Relaxed structures from a DFT study of an N vacancy near the interface of Si3N4 on the polar faces of Al0.25Ga0.75N

They can include metastable forms and reference structures, such as a clean host or a free molecule. Learned potentials proposed many of the starting structures, and made any amorphous part.

A periodic cell (Al20Ga55H21N145Si50, charge +3), relaxed in r2SCAN:
291
Lattice="11.4786 0 0 -0.4415 11.4701 0 -0.3003 -0.2072 23.7841" pbc="T T T"
N 10.242 1.227 0.472
N 0.105 6.653 0.529
N 7.044 1.981 0.746
N 9.213 4.435 0.69
N 6.101 5.008 0.747
N 3.871 2.714 0.832
N 10.62 9.7 0.818
N 1.694 0.444 0.948
N 0.794 3.545 0.858
N 3.14 5.822 0.909
N 8.342 7.385 0.888
N 2.195 8.938 0.86
N 7.52 10.43 0.902
N 5.282 8.046 0.966
N 4.38 11.201 1.008
Ga 8.778 2.534 1.274
Ga 10.186 7.878 1.333
Al 9.298 10.972 1.314
Al 0.45 1.696 1.383
Ga 5.735 3.177 1.424
Ga 10.995 4.901 1.423
Ga 7.854 5.589 1.447
Ga 1.848 7.075 1.397
Al 0.89 10.215 1.437
Ga 6.675 0.308 1.52
Ga 2.623 4.133 1.478
Al 4.791 6.279 1.467
Ga 7.028 8.656 1.534
Ga 3.36 0.961 1.577
Ga 3.959 9.339 1.565
N 9.253 10.955 3.22
N 0.386 1.77 3.282
N 8.815 2.537 3.255
N 10.993 4.866 3.319
N 10.131 7.858 3.28
N 0.893 10.102 3.337
N 6.59 0.226 3.422
N 5.693 3.326 3.361
N 2.607 4.079 3.411
N 7.844 5.565 3.358
N 4.846 6.338 3.38
N 1.769 7.133 3.375
N 6.985 8.638 3.438
N 3.507 0.989 3.471
N 3.927 9.346 3.467
Ga 10.575 9.665 3.936
Ga 1.695 0.461 3.982
Ga 10.122 1.258 3.954
Ga 7.034 2.039 3.983
Ga 3.931 2.791 4.037
Ga 0.832 3.536 3.984
Ga 9.227 4.312 3.962
Al 6.11 5.071 3.986
Al 3.067 5.851 3.956
Ga -0.005 6.631 4.002
Ga 8.359 7.361 3.979
Al 5.251 8.092 4.027
Al 2.161 8.878 4.024
Ga 7.503 10.438 4.009
Ga 4.382 11.167 4.071
N 1.702 0.478 5.929
N 10.109 1.245 5.899
N 7.004 1.979 5.929
N 0.788 3.562 5.929
N 9.265 4.317 5.903
N 6.122 5.057 5.864
N 3.01 5.864 5.866
N -0.018 6.579 5.944
N 8.351 7.376 5.907
N 5.213 8.145 5.9
N 2.176 8.871 5.915
N 10.55 9.669 5.882
N 7.443 10.469 5.942
N 3.912 2.777 5.962
N 4.389 11.151 6.009
Ga 8.779 2.519 6.531
Ga 2.578 4.074 6.543
Al 10.993 4.822 6.528
Ga 7.887 5.577 6.504
Ga 4.79 6.338 6.527
Al 1.73 7.115 6.505
Ga 10.123 7.892 6.537
Ga 6.994 8.655 6.518
Al 3.909 9.381 6.533
Al 6.566 0.229 6.552
Ga 3.468 0.984 6.583
Ga 0.392 1.759 6.578
Ga 5.687 3.282 6.56
Ga 0.84 10.159 6.572
Ga 9.23 10.933 6.558
N 6.541 0.231 8.45
N 10.988 4.809 8.422
N 7.828 5.574 8.435
N 1.72 7.115 8.389
N 3.924 9.348 8.422
N 3.425 1.02 8.545
N 0.416 1.718 8.545
N 8.758 2.518 8.469
N 5.635 3.301 8.51
N 2.607 4.024 8.497
N 4.827 6.335 8.481
N 10.103 7.93 8.476
N 6.949 8.641 8.455
N 0.846 10.21 8.541
N 9.217 10.932 8.505
Ga 9.195 4.331 9.031
Al 6.109 5.054 9.05
Ga -0.047 6.622 9.027
Ga 8.315 7.378 9.023
Al 5.225 8.11 9.028
Ga 10.086 1.251 9.119
Ga 6.981 2.01 9.104
Al 3.899 2.779 9.102
Ga 0.833 3.537 9.133
Ga 3.018 5.835 9.082
Ga 2.154 8.873 9.111
Ga 7.432 10.421 9.084
Ga 4.314 11.149 9.061
Al 1.716 0.474 9.174
Ga 10.557 9.705 9.194
N 6.114 5.027 10.94
N 8.327 7.403 10.936
N 5.202 8.115 10.916
N 3.892 2.786 11.012
N 9.169 4.329 10.955
N 2.948 5.86 11.026
N -0.046 6.66 10.951
N 7.423 10.422 11.044
N 4.253 11.068 11.014
N 1.691 0.48 11.125
N 10.057 1.309 11.066
N 7.021 1.984 11.081
N 0.793 3.511 11.132
N 2.166 8.82 11.081
N 10.547 9.771 11.22
Ga 10.939 4.882 11.511
Ga 4.767 6.302 11.523
Ga 6.465 0.164 11.598
Ga 3.49 0.994 11.642
Al 8.767 2.592 11.571
Ga 5.669 3.261 11.622
Ga 7.841 5.642 11.575
Ga 10.076 7.921 11.612
Ga 6.969 8.619 11.566
Al 3.913 9.283 11.597
Al 0.334 1.728 11.658
Ga 2.571 4.08 11.748
Al 1.645 7.081 11.651
Ga 9.114 11.037 11.742
Ga 0.927 10.127 11.847
H 0.201 1.519 13.238
H 3.949 1.223 13.339
N 6.036 -0.08 13.426
N 8.897 2.961 13.38
N 10.742 5.209 13.44
N 4.964 6.157 13.424
N 8.022 5.797 13.504
N 1.35 7.149 13.525
N 9.948 7.838 13.52
N 6.946 8.336 13.473
N 2.898 4.289 13.627
N 4.019 8.71 13.554
N 5.531 3.191 13.697
N 8.933 0.012 13.816
H -0.067 4.54 13.845
N 1.547 9.838 13.806
Si 9.093 4.584 13.919
H 4.211 9.656 13.925
H 6.496 3.421 13.954
Si 8.343 7.436 14.012
Si 5.455 7.651 14.028
Si 4.501 4.699 14.136
Si -0.257 6.838 14.088
H 0.375 2.648 14.236
Si 5.428 1.31 14.312
Si 2.349 8.33 14.267
H 9.242 10.986 14.344
Si 8.736 1.73 14.533
Si 6.878 11.193 14.518
N 0.497 3.362 14.975
N 7.142 1.404 15.104
Si 2.123 3.876 15.072
Si 0.809 10.589 15.069
N 1.422 0.79 15.389
N 10.575 10.632 15.489
N 9.148 4.323 15.59
N 3.331 2.714 15.661
N 8.393 7.866 15.749
N 4.555 0.454 15.763
N 9.983 1.827 15.778
N 5.657 7.68 15.756
N 4.632 4.883 15.866
N -0.42 6.753 15.85
N 6.541 10.251 15.917
Si 10.553 3.439 15.98
N 2.757 7.953 15.961
Si -0.22 0.784 16.097
Si 2.943 1.162 16.098
H 8.999 5.109 16.206
N 1.915 5.167 16.266
Si 6.974 8.623 16.333
H 6.559 2.167 16.59
Si 4.573 3.374 16.664
Si 9.76 7.532 16.709
Si 4.324 7.873 16.731
N 1.172 9.962 16.703
Si 5.078 10.844 16.759
Si 3.411 5.341 17.039
Si 0.458 5.68 16.959
Si -0.475 10.155 17.088
N 5.919 2.589 17.307
Si 2.409 9.057 17.306
N 4.125 9.527 17.343
N 11.024 4.139 17.446
N 10.165 8.901 17.744
N 2.519 1.259 17.76
H 6.776 6.083 17.769
N 11.176 0.231 17.86
N 9.391 6.387 17.917
N 4.045 6.635 17.946
H 1.703 0.717 18.015
N 3.604 3.907 18.027
H 9.063 2.051 18.076
N 6.928 8.81 18.104
N 6.422 0.126 18.254
N 0.595 6.636 18.393
Si 2.807 2.607 18.737
Si 7.945 5.988 18.66
Si 5.972 1.723 18.766
Si 7.041 10.379 18.839
N 9.6 2.148 18.944
Si 10.058 3.828 18.898
N 1.999 8.702 19.001
N 8.4 4.452 19.233
Si 10.596 6.372 19.172
Si 10.324 0.664 19.329
Si 10.114 9.182 19.423
Si 4.263 6.138 19.637
N 8.798 10.588 19.603
N 4.245 1.912 19.666
Si 1.58 7.195 19.727
Si 6.496 8.064 19.654
N 1.592 3 19.898
N 10.998 4.853 19.923
Si 1.738 10.145 19.927
N 5.44 4.812 20.01
N 2.568 5.799 20.083
N 7.567 6.87 20.148
N 10.03 7.665 20.115
N 6.563 2.504 20.176
N 4.901 7.722 20.192
N 0.008 9.928 20.18
N 3.539 10.367 20.196
Si 7.175 4.102 20.339
N 2.089 0.36 20.357
N 6.482 9.753 20.404
Si 1.222 4.617 20.467
Si 3.751 0.511 20.636
Si 4.996 3.235 20.579
H -0.304 10.665 20.816
Si 1.128 1.616 20.93
Si 4.719 9.317 20.867
N 10.982 0.972 20.987
Si 8.861 7.331 21.298
Si 8.017 10.212 21.294
N 0.802 7.376 21.399
H 0.269 8.242 21.357
N 8.486 0.332 21.986
N 8.572 8.839 22.021
N 7.374 4.344 22.059
N 4.523 3.49 22.195
N 0.859 4.823 22.173
N 9.629 6.014 22.207
N 4.058 0.822 22.294
H 5.355 6.044 22.343
Si 9.873 1.329 22.436
N 1.673 2.253 22.433
N 10.167 3.077 22.394
Si -0.063 6.245 22.517
N 4.696 9.551 22.506
H 7.686 0.6 22.566
Si 9.001 4.42 22.72
Si 5.751 4.701 22.794
Si 3.402 2.352 22.924
Si 0.42 3.377 22.934
Si 4.131 10.927 23.132
H 1.974 8.682 23.626
H 10.282 9.466 23.578
H 7.981 7.267 23.661
H 4.948 7.986 23.737
H 7.105 10.113 23.682

A periodic cell (Al20Ga55H21N145Si50, charge +1), relaxed in r2SCAN:
291
Lattice="11.4786 0 0 -0.4415 11.4701 0 -0.3003 -0.2072 23.7841" pbc="T T T"
H 7.214 10.349 0.112
N 10.211 1.165 0.449
N 0.052 6.609 0.53
N 6.797 1.701 0.579
N 9.141 4.348 0.674
N 6.072 4.955 0.746
N 3.813 2.713 0.82
N 0.748 3.517 0.843
N 2.175 8.924 0.8
N 10.606 9.655 0.826
N 3.111 5.802 0.914
N 8.322 7.32 0.917
N 5.278 8.039 0.898
N 4.461 11.204 0.917
N 1.663 0.422 0.975
Ga 8.709 2.4 1.122
N 7.529 10.384 1.076
Ga 1.816 7.068 1.338
Ga 10.162 7.833 1.331
Al 9.307 10.927 1.338
Al 0.421 1.675 1.361
Ga 5.646 3.122 1.375
Ga 10.943 4.852 1.398
Ga 7.821 5.528 1.438
Al 4.764 6.26 1.443
Ga 3.949 9.386 1.418
Al 0.879 10.182 1.407
Ga 3.378 0.894 1.48
Ga 2.569 4.11 1.457
Ga 7.027 8.585 1.563
Ga 6.642 0.161 1.745
N 8.735 2.467 3.152
N 0.347 1.751 3.271
N 5.679 3.281 3.318
N 10.956 4.829 3.303
N 1.744 7.108 3.344
N 10.109 7.827 3.288
N 0.878 10.069 3.32
N 9.251 10.914 3.251
N 3.495 0.952 3.416
N 2.581 4.051 3.398
N 7.819 5.523 3.354
N 4.829 6.317 3.357
N 3.919 9.326 3.377
N 6.966 8.592 3.465
N 6.575 0.189 3.579
Ga 1.678 0.438 3.93
Ga 10.087 1.23 3.929
Ga 9.191 4.253 3.915
Al 3.042 5.827 3.922
Ga 10.577 9.627 3.941
Ga 7.006 2.028 4.015
Ga 3.9 2.749 4.002
Ga 0.805 3.511 3.967
Al 6.084 5.04 3.961
Ga -0.023 6.598 3.982
Ga 8.347 7.313 3.984
Al 5.22 8.075 4.007
Al 2.159 8.85 3.978
Ga 7.519 10.376 4.056
Ga 4.322 11.122 4.082
N 6.1 5.031 5.844
N 2.997 5.843 5.842
N 1.69 0.458 5.898
N 10.086 1.227 5.882
N 6.989 1.968 5.948
N 3.898 2.752 5.935
N 0.775 3.54 5.915
N 9.248 4.279 5.869
N -0.029 6.553 5.929
N 8.34 7.344 5.913
N 5.191 8.128 5.887
N 2.173 8.849 5.885
N 10.544 9.644 5.887
N 7.44 10.434 5.976
N 4.363 11.124 6.015
Ga 8.77 2.498 6.541
Ga 2.566 4.053 6.527
Al 10.978 4.798 6.511
Ga 7.872 5.542 6.49
Ga 4.772 6.318 6.515
Al 1.72 7.095 6.488
Ga 10.116 7.866 6.538
Ga 6.978 8.62 6.527
Al 3.892 9.357 6.54
Al 6.549 0.204 6.552
Ga 3.446 0.965 6.581
Ga 0.38 1.736 6.561
Ga 5.661 3.266 6.564
Ga 0.84 10.139 6.557
Ga 9.23 10.912 6.568
N 6.533 0.218 8.45
N 10.982 4.795 8.406
N 7.821 5.554 8.424
N 1.719 7.102 8.375
N 3.917 9.332 8.423
N 3.417 1.008 8.538
N 0.411 1.704 8.53
N 8.756 2.505 8.472
N 5.623 3.29 8.508
N 2.604 4.012 8.483
N 4.824 6.321 8.472
N 10.101 7.914 8.475
N 6.942 8.624 8.461
N 0.845 10.196 8.528
N 9.216 10.92 8.509
Ga 9.194 4.32 9.035
Ga -0.045 6.607 9.029
Ga 8.312 7.359 9.023
Al 5.217 8.097 9.038
Ga 10.087 1.239 9.129
Ga 6.974 2 9.108
Al 3.888 2.765 9.116
Ga 0.831 3.524 9.131
Al 6.103 5.041 9.056
Ga 3.013 5.822 9.087
Ga 2.148 8.859 9.12
Ga 7.427 10.411 9.094
Ga 4.305 11.139 9.081
Al 1.712 0.459 9.181
Ga 10.559 9.694 9.203
N 6.119 5.02 10.945
N 8.332 7.395 10.931
N 5.203 8.11 10.919
N 3.89 2.782 11.013
N 9.18 4.331 10.952
N 2.955 5.858 11.03
N -0.03 6.656 10.95
N 4.256 11.064 11.022
N 1.681 0.469 11.11
N 10.059 1.308 11.068
N 7.025 1.992 11.077
N 0.804 3.51 11.127
N 2.17 8.816 11.081
N 7.425 10.425 11.053
N 10.551 9.765 11.219
Ga 10.952 4.881 11.526
Ga 4.774 6.3 11.541
Ga 6.46 0.175 11.61
Al 8.774 2.597 11.578
Ga 5.659 3.252 11.634
Ga 7.847 5.638 11.591
Ga 10.084 7.914 11.616
Ga 6.974 8.614 11.571
Al 3.914 9.282 11.616
Ga 3.472 0.986 11.718
Al 0.342 1.725 11.663
Al 1.658 7.083 11.677
Ga 2.586 4.078 11.777
Ga 9.121 11.036 11.77
Ga 0.938 10.125 11.878
H 0.211 1.555 13.241
H 3.772 1.167 13.301
N 6.087 0.018 13.447
N 8.92 2.977 13.378
N 10.768 5.221 13.447
N 5 6.169 13.43
N 8.046 5.8 13.508
N 1.374 7.162 13.546
N 9.966 7.839 13.513
N 6.965 8.337 13.467
N 2.922 4.333 13.649
N 4.038 8.723 13.563
N 5.556 3.194 13.73
N 8.997 0.019 13.819
N 1.574 9.841 13.807
H 6.528 3.452 13.943
H -0.04 4.557 13.867
Si 9.123 4.594 13.935
Si 8.364 7.446 14.025
Si 5.471 7.67 14.048
H 4.223 9.662 13.953
Si -0.233 6.856 14.112
Si 4.521 4.732 14.178
H 0.443 2.699 14.278
Si 2.366 8.345 14.327
Si 5.585 1.379 14.428
H 9.312 11.005 14.367
Si 8.826 1.75 14.547
Si 6.94 11.216 14.529
N 0.546 3.425 15.002
N 7.245 1.433 15.147
Si 2.163 3.949 15.123
Si 0.887 10.622 15.089
N 1.521 0.832 15.335
N 10.659 10.681 15.488
N 9.184 4.343 15.603
N 10.079 1.866 15.747
N 3.37 2.788 15.691
N 8.417 7.88 15.741
N 4.646 0.541 15.779
N 5.662 7.721 15.761
N 4.658 4.952 15.897
N -0.399 6.791 15.859
N 6.58 10.271 15.898
Si 10.603 3.481 16.015
N 2.772 8.011 16.017
Si -0.111 0.835 16.094
Si 3.006 1.22 16.099
H 9.034 5.139 16.208
N 1.945 5.247 16.305
Si 6.998 8.644 16.334
H 6.608 2.286 16.693
Si 4.586 3.45 16.721
Si 9.792 7.595 16.727
N 1.252 10.024 16.72
Si 4.334 7.963 16.754
Si 5.159 10.91 16.809
Si 0.48 5.759 17.01
Si 3.443 5.436 17.091
Si -0.392 10.223 17.119
N 4.169 9.606 17.348
N 5.928 2.666 17.373
N 11.061 4.21 17.465
Si 2.444 9.164 17.481
N 2.592 1.335 17.747
H 6.828 6.083 17.704
N 10.234 8.944 17.726
N -0.161 0.347 17.804
N 9.426 6.45 17.938
N 4.095 6.729 18.003
N 3.607 3.992 18.053
N 6.969 8.836 18.065
N 6.541 0.2 18.212
H 2.042 0.598 18.166
H 8.915 2.141 18.255
N 0.607 6.734 18.438
Si 7.966 6.022 18.637
Si 5.956 1.729 18.811
Si 2.83 2.667 18.756
Si 7.214 10.447 18.803
Si 10.08 3.891 18.91
N 9.65 2.211 18.96
Si 10.377 0.681 19.239
N 8.401 4.482 19.223
Si 10.595 6.503 19.244
N 2.055 8.829 19.171
N 8.86 10.739 19.266
Si 9.997 9.322 19.396
Si 6.511 8.111 19.612
N 4.239 2.014 19.683
Si 4.275 6.281 19.726
Si 1.603 7.291 19.776
N 1.606 3.047 19.912
N 10.998 4.936 19.934
N 5.439 4.888 20.05
N 2.581 5.88 20.139
N 7.516 6.854 20.119
N 9.887 7.793 20.141
N 4.103 10.696 20.064
N 6.559 2.551 20.216
N -0.168 10.035 20.182
Si 7.151 4.172 20.32
N 4.939 7.864 20.314
N 6.669 9.723 20.294
N 2.171 0.344 20.401
Si 1.225 4.668 20.474
Si 4.976 3.307 20.593
Si 1.598 9.98 20.591
Si 3.828 0.539 20.654
Si 1.182 1.596 20.91
Si 4.957 9.602 20.879
H -0.526 10.703 20.863
N 11.011 1.036 20.955
Si 8.739 7.382 21.33
N 0.648 7.321 21.368
H 0.152 8.21 21.364
H 7.752 0.916 21.493
Si 7.402 10.122 21.839
N 8.456 0.32 21.944
N 7.336 4.361 22.063
N 4.47 3.606 22.204
N 0.819 4.819 22.187
N 9.556 6.015 22.211
N 8.288 8.749 22.232
N 4.172 0.971 22.307
Si 9.87 1.288 22.338
N 1.662 2.267 22.436
N 10.116 3.058 22.394
H 5.392 6.132 22.414
N 5.68 10.302 22.426
Si -0.149 6.219 22.486
Si 8.957 4.41 22.697
Si 5.725 4.744 22.775
Si 3.375 2.405 22.892
Si 0.384 3.357 22.904
Si 5.321 0.14 23.234
H 1.901 8.769 23.553
H 10.26 9.43 23.586
H 7.965 7.278 23.693
H 5.028 7.863 23.662

A periodic cell (Al20Ga55H21N145Si50, charge +2, net moment 1 μB), relaxed in r2SCAN:
291
Lattice="11.4786 0 0 -0.4415 11.4701 0 -0.3003 -0.2072 23.7841" pbc="T T T"
H 7.302 10.406 0.055
N 10.225 1.205 0.473
N 0.073 6.65 0.518
N 9.194 4.431 0.686
N 6.082 5.02 0.744
N 7.032 1.998 0.773
N 3.854 2.712 0.835
N 0.767 3.538 0.848
N 10.602 9.699 0.832
N 3.122 5.82 0.914
N 8.322 7.387 0.912
N 5.267 8.064 0.939
N 2.167 8.928 0.882
N 1.685 0.436 0.968
N 7.512 10.448 1.04
N 4.416 11.177 0.978
Ga 8.772 2.528 1.271
Ga 10.165 7.874 1.335
Al 9.293 10.98 1.345
Al 0.437 1.69 1.372
Ga 5.717 3.188 1.421
Ga 10.975 4.897 1.411
Ga 7.839 5.589 1.44
Ga 1.821 7.069 1.383
Al 0.875 10.211 1.449
Ga 6.633 0.332 1.546
Ga 3.38 0.926 1.54
Ga 2.603 4.121 1.463
Al 4.774 6.285 1.459
Ga 7.015 8.653 1.563
Ga 3.937 9.361 1.556
N 0.378 1.772 3.281
N 8.813 2.536 3.263
N 10.984 4.867 3.314
N 10.123 7.86 3.289
N 0.885 10.099 3.348
N 9.258 10.956 3.252
N 5.683 3.334 3.364
N 2.597 4.077 3.403
N 7.835 5.564 3.358
N 4.838 6.345 3.374
N 1.758 7.131 3.372
N 6.577 0.239 3.455
N 3.506 0.983 3.452
N 6.971 8.635 3.464
N 3.922 9.343 3.465
Al 3.058 5.849 3.943
Ga 10.572 9.663 3.949
Ga 1.694 0.464 3.965
Ga 10.12 1.262 3.963
Ga 7.027 2.05 3.987
Ga 3.921 2.786 4.023
Ga 0.824 3.537 3.975
Ga 9.22 4.312 3.959
Al 6.102 5.076 3.983
Ga -0.012 6.63 3.999
Ga 8.353 7.358 3.982
Al 5.24 8.093 4.035
Al 2.156 8.874 4.02
Ga 7.494 10.446 4.012
Ga 4.373 11.168 4.075
N 1.703 0.48 5.923
N 10.11 1.248 5.909
N 7.003 1.986 5.937
N 0.787 3.563 5.926
N 9.264 4.32 5.904
N 6.118 5.061 5.864
N 3.009 5.863 5.859
N -0.019 6.578 5.944
N 8.351 7.376 5.913
N 5.208 8.146 5.908
N 2.176 8.871 5.915
N 10.551 9.668 5.895
N 3.909 2.776 5.954
N 7.442 10.47 5.951
N 4.384 11.151 6.016
Ga 8.779 2.523 6.534
Ga 2.577 4.073 6.537
Al 10.993 4.822 6.526
Ga 7.885 5.577 6.503
Ga 4.786 6.338 6.527
Al 1.73 7.114 6.502
Ga 10.124 7.89 6.54
Ga 6.993 8.656 6.518
Al 3.907 9.383 6.537
Al 6.564 0.233 6.552
Ga 3.465 0.986 6.582
Ga 0.395 1.76 6.577
Ga 5.682 3.285 6.558
Ga 0.843 10.162 6.57
Ga 9.23 10.934 6.561
N 10.994 4.809 8.421
N 7.832 5.575 8.435
N 1.727 7.114 8.387
N 3.928 9.349 8.425
N 6.544 0.233 8.452
N 3.428 1.023 8.546
N 0.423 1.719 8.546
N 8.763 2.52 8.472
N 5.636 3.304 8.51
N 2.613 4.025 8.494
N 4.831 6.335 8.482
N 10.109 7.93 8.479
N 6.953 8.642 8.457
N 0.852 10.213 8.542
N 9.222 10.933 8.508
Ga 9.201 4.333 9.03
Ga -0.039 6.621 9.027
Ga 8.32 7.378 9.021
Al 5.229 8.111 9.029
Ga 10.092 1.253 9.119
Ga 6.984 2.014 9.103
Al 3.902 2.78 9.108
Ga 0.841 3.537 9.134
Al 6.113 5.055 9.05
Ga 3.022 5.834 9.084
Ga 2.159 8.873 9.111
Ga 7.436 10.423 9.085
Ga 4.317 11.152 9.065
Al 1.723 0.475 9.179
Ga 10.563 9.708 9.195
N 6.125 5.027 10.94
N -0.03 6.66 10.949
N 8.339 7.404 10.932
N 5.212 8.114 10.915
N 3.9 2.789 11.017
N 9.182 4.332 10.952
N 2.959 5.859 11.029
N 7.432 10.426 11.044
N 4.261 11.07 11.016
N 1.7 0.482 11.127
N 10.066 1.311 11.064
N 7.03 1.99 11.079
N 0.806 3.513 11.133
N 2.178 8.819 11.077
N 10.558 9.774 11.218
Ga 10.953 4.884 11.513
Ga 4.778 6.302 11.527
Ga 6.473 0.17 11.596
Al 8.778 2.595 11.569
Ga 5.676 3.263 11.628
Ga 7.853 5.643 11.575
Ga 10.091 7.921 11.606
Ga 6.98 8.62 11.564
Al 3.923 9.284 11.598
Ga 3.499 0.996 11.666
Al 0.343 1.731 11.66
Al 1.659 7.083 11.655
Ga 9.124 11.04 11.75
Ga 2.583 4.083 11.763
Ga 0.941 10.127 11.85
H 0.204 1.536 13.238
H 3.945 1.217 13.333
N 6.059 -0.058 13.424
N 8.914 2.965 13.374
N 10.764 5.208 13.441
N 4.982 6.154 13.425
N 8.044 5.796 13.498
N 1.372 7.15 13.53
N 9.972 7.833 13.507
N 6.964 8.329 13.464
N 4.04 8.711 13.549
N 2.91 4.302 13.642
N 5.546 3.194 13.706
N 8.962 0.015 13.809
H -0.046 4.541 13.85
N 1.575 9.837 13.791
Si 9.114 4.584 13.919
H 4.233 9.654 13.927
H 6.513 3.429 13.954
Si 8.368 7.435 14.004
Si 5.472 7.651 14.027
Si -0.235 6.838 14.093
Si 4.514 4.705 14.154
Si 5.468 1.322 14.336
H 0.408 2.666 14.251
Si 2.372 8.333 14.274
H 9.273 10.994 14.346
Si 8.771 1.735 14.531
Si 6.905 11.203 14.512
N 0.522 3.379 14.991
N 7.178 1.412 15.104
Si 2.145 3.896 15.099
Si 0.85 10.603 15.055
N 1.476 0.805 15.352
N 10.62 10.651 15.47
N 9.165 4.326 15.589
N 3.358 2.729 15.669
N 5.673 7.686 15.747
N 8.424 7.868 15.726
N 4.596 0.467 15.771
N 10.024 1.835 15.758
N -0.402 6.758 15.848
N 4.645 4.897 15.883
N 6.567 10.253 15.894
Si 10.573 3.448 15.991
N 2.79 7.97 15.968
Si -0.164 0.804 16.079
Si 2.979 1.171 16.099
H 9.023 5.122 16.194
N 1.927 5.188 16.297
Si 7.003 8.624 16.305
H 6.575 2.186 16.613
Si 4.587 3.387 16.687
Si 9.787 7.556 16.709
Si 4.353 7.888 16.743
N 1.219 9.981 16.68
Si 5.132 10.859 16.782
Si 0.456 5.701 16.985
Si 3.426 5.355 17.067
Si -0.428 10.18 17.08
N 5.932 2.599 17.325
Si 2.441 9.083 17.318
N 11.034 4.165 17.45
N 4.16 9.543 17.363
H 6.8 6.042 17.672
N 10.232 8.905 17.726
N -0.195 0.289 17.82
N 2.545 1.262 17.756
N 9.4 6.419 17.921
H 1.708 0.734 17.99
N 3.611 3.912 18.043
N 4.071 6.653 17.968
N 6.975 8.801 18.042
H 8.981 2.104 18.118
N 6.485 0.132 18.239
N 0.568 6.672 18.416
Si 7.938 5.978 18.605
Si 2.813 2.603 18.749
Si 5.996 1.708 18.778
Si 7.199 10.398 18.798
N 9.612 2.174 18.92
Si 10.052 3.856 18.892
N 2.014 8.73 19.009
N 8.385 4.451 19.204
Si 10.56 6.448 19.22
Si 10.31 0.66 19.252
N 8.859 10.665 19.329
Si 10.035 9.267 19.398
Si 6.49 8.059 19.564
N 4.244 1.901 19.68
Si 4.257 6.161 19.673
Si 1.569 7.216 19.726
N 1.572 3.003 19.891
N 10.974 4.894 19.921
N 5.42 4.815 20.02
Si 1.709 10.14 19.975
N 2.554 5.818 20.09
N 7.509 6.825 20.081
N 9.912 7.755 20.146
N 6.563 2.52 20.181
N 4.903 7.749 20.227
N 6.514 9.711 20.24
N -0.019 9.934 20.178
Si 7.154 4.134 20.322
N 2.089 0.36 20.361
N 3.523 10.339 20.366
Si 1.196 4.625 20.464
Si 4.991 3.229 20.589
Si 3.743 0.523 20.697
Si 4.843 9.386 20.839
H -0.339 10.675 20.81
Si 1.095 1.606 20.924
N 10.945 0.955 20.96
Si 8.724 7.341 21.308
H 0.194 8.23 21.318
N 0.736 7.369 21.369
Si 7.274 10.058 21.819
N 8.337 0.247 22.061
N 7.344 4.357 22.053
N 8.221 8.717 22.14
N 4.497 3.51 22.197
N 0.809 4.811 22.171
N 9.578 6.014 22.189
N 4.094 0.848 22.321
H 5.332 6.06 22.349
Si 9.797 1.252 22.402
N 1.647 2.242 22.429
N 10.109 3.035 22.385
N 5.471 10.008 22.365
H 7.561 0.777 22.481
Si -0.124 6.236 22.494
Si 8.971 4.408 22.708
Si 5.726 4.71 22.786
Si 3.399 2.336 22.923
Si 0.376 3.35 22.918
Si 4.087 10.799 23.062
H 1.954 8.738 23.647
H 10.275 9.485 23.592
H 7.958 7.336 23.687
H 4.985 7.929 23.705
